Relaxed structures: Pn-3m SiC2N4(110) on Fddd Sc2S3(001)

2 cells of SiC2N4(110) on 3 of Sc2S3(001), with [001] along [110]; the film is strained by −3.7% and −4.2% in the plane and +5.9% along its normal. The learned potential PET-MAD placed the film on the substrate, for up to three pairs of terminations. DFT then relaxed up to 6 Å on each side of the interface, with the rest of the substrate held and the rest of the film rigid, and the same atoms of each slab alone.

The interface (32 C, 64 N, 72 S, 48 Sc and 16 Si atoms), relaxed in r2SCAN+rVV10:
232
Lattice="6.3706 0 0 -0.1016 18.0543 0 0 0 56" pbc="T T F"
S 2.259 1.589 6.884
S 6.2 4.431 6.88
S 4.348 7.607 6.884
S 1.919 10.449 6.88
S 0.067 13.625 6.884
S 4.008 16.467 6.88
Sc 4.229 3.014 7.145
Sc 6.319 9.032 7.145
Sc 2.038 15.05 7.145
Sc 1.042 3.011 8.62
Sc 3.132 9.029 8.62
Sc 5.221 15.047 8.62
Sc 3.185 0.003 8.656
S 5.282 1.504 8.749
S 3.172 4.516 8.75
Sc 5.274 6.021 8.656
S 1.001 7.522 8.749
S 5.262 10.534 8.75
Sc 0.994 12.039 8.656
S 3.091 13.54 8.749
S 0.981 16.552 8.75
S 2.132 1.573 10.484
S 6.33 4.447 10.485
S 4.221 7.591 10.484
S 2.049 10.466 10.485
S -0.06 13.609 10.484
S 4.138 16.484 10.485
Sc 4.229 3.01 10.6
Sc 6.319 9.028 10.6
Sc 2.038 15.046 10.6
S 5.3 1.571 12.42
Sc 1.045 3.009 12.362
S 3.16 4.447 12.42
S 1.019 7.589 12.42
Sc 3.135 9.027 12.362
S 5.25 10.465 12.42
S 3.109 13.607 12.42
Sc 5.224 15.045 12.362
S 0.969 16.483 12.42
Sc 0 0 14.154
S 2.082 1.552 14.207
S 0.008 4.466 14.207
Sc 2.09 6.018 14.154
S 4.171 7.57 14.207
S 2.098 10.485 14.207
Sc 4.179 12.036 14.154
S 6.261 13.588 14.207
S 4.187 16.503 14.207
Sc 4.23 3.009 14.26
Sc -0.051 9.027 14.26
Sc 2.039 15.045 14.26
S 5.363 1.483 15.994
S 3.097 4.535 15.994
S 1.082 7.501 15.994
S 5.187 10.554 15.994
S 3.172 13.519 15.994
S 0.906 16.572 15.994
Sc 1.045 3.009 16.052
Sc 3.135 9.027 16.052
Sc 5.224 15.045 16.052
Sc 0 0 17.875
S 2.052 1.526 17.934
S 0.037 4.492 17.934
Sc 2.09 6.018 17.875
S 4.142 7.545 17.934
S 2.127 10.51 17.934
Sc 4.179 12.036 17.875
S 6.232 13.563 17.934
S 4.217 16.528 17.934
Sc 3.185 0 19.667
S 5.334 1.457 19.72
S 3.126 4.561 19.72
Sc 5.275 6.018 19.667
S 1.053 7.476 19.72
S 5.216 10.579 19.72
Sc 0.994 12.036 19.667
S 3.143 13.494 19.72
S 0.935 16.597 19.72
Sc 1.045 3.009 19.773
Sc 3.135 9.027 19.773
Sc 5.224 15.045 19.773
S 2.115 1.438 21.507
S -0.025 4.58 21.507
S 4.205 7.456 21.507
S 2.064 10.598 21.507
S -0.076 13.474 21.507
S 4.154 16.616 21.507
Sc 0 0 21.566
Sc 2.09 6.018 21.566
Sc 4.179 12.036 21.566
S 0.95 7.431 23.336
Sc 3.217 -0.002 23.363
S 5.323 1.431 23.432
Sc 5.204 5.929 23.363
S 5.288 10.622 23.391
Sc 1.047 12.046 23.435
S 1.023 16.577 23.41
S 3.123 4.519 23.536
S 3.147 13.448 23.567
Sc 1.939 6.079 25.148
S 4.136 7.489 25.065
Sc 6.273 8.976 25.053
S 2.115 10.41 25.153
Sc 1.986 15.119 25.23
S 4.166 16.49 25.195
S 2.226 1.493 25.251
Sc 4.366 2.886 25.282
S 6.233 4.631 25.34
Sc 4.339 11.982 25.297
Sc -0.026 18.023 25.288
S 0.149 13.266 25.532
S 0.896 7.501 26.83
S 5.366 1.44 26.941
S 5.306 10.374 26.872
Sc 3.218 18.006 26.948
S 1.096 16.56 26.962
Sc 5.125 6.357 27.052
Sc 1.177 11.288 27.231
S 2.926 13.234 27.387
S 3.542 4.436 27.713
N 3.936 7.84 28.158
C 3.157 8.69 28.382
N 2.307 9.616 28.628
N 3.416 17.881 28.986
N 5.731 5.885 29.323
Si 3.618 13.442 29.368
Si 4.637 4.532 29.535
N 0.32 10.894 29.54
N 4.503 14.854 29.549
C 2.532 17.354 29.602
C 6.201 6.955 29.696
C 5.636 11.495 29.697
N 4.633 12.124 29.794
N 5.568 3.187 29.886
Si 1.197 9.478 29.913
N 0.301 8.017 30.002
C 5.934 2.05 30.089
N 1.643 16.764 30.227
N 6.363 0.949 30.293
C 4.987 15.65 30.322
N 2.367 13.35 30.526
N 3.637 4.891 30.86
Si 0.375 17.546 31.004
N 5.446 16.454 31.098
N 1.831 9.691 31.463
C 2.426 13.384 31.739
C 3.121 4.637 31.924
C 2.648 9.265 32.243
N 0.95 17.933 32.582
C 2.136 17.942 32.847
N 2.501 13.408 32.946
N 2.609 4.42 32.992
N 3.443 8.834 33.032
N 3.321 17.97 33.079
N 5.342 7.446 34.326
N 5.291 16.473 34.326
N 5.372 1.31 34.366
C 6.242 2.138 34.367
N 0.749 2.954 34.369
Si 1.63 4.392 34.366
N 0.743 5.829 34.4
C 6.237 6.648 34.367
Si 4.458 8.885 34.363
N 5.322 10.337 34.366
C 6.191 11.165 34.367
N 0.698 11.981 34.369
Si 1.58 13.419 34.366
N 0.692 14.857 34.4
C 6.186 15.675 34.367
Si 4.407 17.912 34.363
N 2.595 4.376 35.74
N 2.545 13.403 35.74
N 3.536 8.872 35.761
N 3.485 17.899 35.761
C 3.06 4.378 36.852
C 3.033 8.9 36.85
C 3.009 13.406 36.852
C 2.982 17.927 36.85
N 2.525 8.921 37.939
N 2.474 17.948 37.939
N 3.527 4.38 37.963
N 3.476 13.407 37.963
C 6.263 2.135 39.341
N 5.367 2.933 39.3
Si 4.484 4.372 39.337
N 5.347 5.823 39.34
C 6.217 6.651 39.341
N 0.724 7.468 39.343
Si 1.605 8.906 39.34
C 6.212 11.162 39.341
N 5.316 11.96 39.3
Si 4.433 13.399 39.337
N 5.296 14.851 39.34
C 6.166 15.678 39.341
N 0.673 16.495 39.343
Si 1.554 17.933 39.34
N 0.768 1.316 39.374
N 0.717 10.343 39.374
N 3.561 4.359 40.735
N 2.57 8.89 40.714
N 3.51 13.386 40.735
N 2.519 17.917 40.714
C 3.466 8.947 41.487
C 3.415 17.974 41.487
C 3.623 4.396 41.941
C 3.573 13.423 41.941
N 4.405 0.034 42.32
N 4.354 9.061 42.32
N 3.67 4.447 43.143
Si 5.746 8.73 43.105
N 3.619 13.475 43.143
Si 5.695 17.757 43.105
N 6.133 7.177 43.328
N 6.083 16.204 43.328
N 0.159 0.955 43.81
C 0.63 6.393 43.76
N 0.108 9.982 43.81
C 0.579 15.42 43.76
C 0.872 1.961 43.915
C 0.822 10.988 43.915
N 1.576 2.896 44.039
N 1.526 11.923 44.039
N 1.395 5.589 44.142
N 1.344 14.616 44.142
Si 2.544 4.308 44.428
Si 2.493 13.335 44.428
N 3.188 4.385 45.896
N 3.138 13.412 45.896
C 3.638 3.899 46.976
C 3.588 12.926 46.976
N 4.093 3.508 47.991
N 4.042 12.535 47.991

The strained slab of Pn-3m SiC2N4(110) alone (32 C, 64 N and 16 Si atoms), relaxed in r2SCAN+rVV10:
112
Lattice="6.3706 0 0 -0.1016 18.0543 0 0 0 33.6" pbc="T T F"
N 4.291 0.591 7.355
N 2.384 7.723 7.402
N 3.764 5.731 7.516
C 3.074 6.719 7.502
C 3.193 0.227 7.571
N 1.901 17.827 7.771
N 1.202 10.23 7.867
N 5.426 3.539 8.158
C 0.613 11.213 8.208
Si 1.622 8.705 8.54
N 0.076 12.282 8.469
C 5.988 2.55 8.603
Si 4.522 4.804 8.744
Si 0.982 0.117 8.989
N 6.013 16.928 9.018
N 0.231 1.64 9.082
C 5.627 15.828 9.139
N 0.195 8.054 9.177
N 5.147 14.691 9.32
C 6.074 6.953 9.35
Si 5.343 13.101 9.364
N 5.547 5.9 9.601
N 3.309 4.332 9.818
N 2.674 9.056 9.837
N 4.268 12.18 10.214
N 1.554 17.954 10.58
C 2.892 3.783 10.801
C 2.979 8.402 10.81
C 3.324 12.251 10.992
C 2.397 17.341 11.172
N 2.382 12.236 11.721
N 2.457 3.208 11.769
N 3.263 7.749 11.782
N 3.219 16.674 11.786
N 5.205 0.132 13.119
C 6.075 0.96 13.119
N 0.582 1.777 13.121
Si 1.463 3.214 13.119
C 6.07 5.471 13.119
N 5.175 6.269 13.079
Si 4.291 7.707 13.115
N 5.155 9.159 13.119
C 6.024 9.987 13.119
N 0.531 10.804 13.121
Si 1.412 12.242 13.119
C 6.019 14.498 13.119
N 5.124 15.296 13.079
Si 4.24 16.735 13.115
N 0.576 4.652 13.152
N 0.525 13.679 13.152
N 2.428 3.198 14.492
N 3.369 7.694 14.513
N 2.378 12.226 14.492
N 3.318 16.721 14.513
C 2.893 3.201 15.604
C 2.866 7.722 15.603
C 2.842 12.228 15.604
C 2.815 16.75 15.603
N 3.36 3.202 16.715
N 2.358 7.743 16.692
N 3.309 12.229 16.715
N 2.307 16.77 16.692
N 0.601 0.138 18.127
C 6.096 0.957 18.094
N 5.2 1.755 18.053
Si 4.316 3.194 18.09
N 5.18 4.646 18.093
C 6.049 5.474 18.094
N 0.557 6.29 18.096
Si 1.438 7.728 18.093
N 0.55 9.165 18.127
C 6.045 9.984 18.094
N 5.149 10.782 18.053
Si 4.266 12.221 18.09
N 5.129 13.673 18.093
C 5.999 14.501 18.094
N 0.506 15.317 18.096
Si 1.387 16.755 18.093
N 3.394 3.181 19.487
N 2.403 7.712 19.466
N 3.343 12.208 19.487
N 2.352 16.739 19.466
C 3.299 7.769 20.24
C 3.248 16.796 20.24
C 3.456 3.218 20.694
C 3.405 12.245 20.694
N 4.187 7.883 21.073
N 4.136 16.91 21.073
N 3.503 3.27 21.896
Si 5.579 7.553 21.858
N 3.452 12.297 21.896
Si 5.528 16.58 21.858
N 5.966 5.999 22.081
N 5.916 15.026 22.081
C 0.463 5.215 22.513
C 0.412 14.242 22.513
N 6.312 8.804 22.562
N 6.261 17.831 22.562
C 0.705 0.784 22.668
C 0.654 9.811 22.668
N 1.409 1.718 22.792
N 1.358 10.745 22.792
N 1.228 4.411 22.895
N 1.177 13.438 22.895
Si 2.377 3.13 23.181
Si 2.326 12.158 23.181
N 3.021 3.207 24.648
N 2.971 12.234 24.648
C 3.471 2.721 25.729
C 3.421 11.748 25.729
N 3.926 2.33 26.744
N 3.875 11.357 26.744
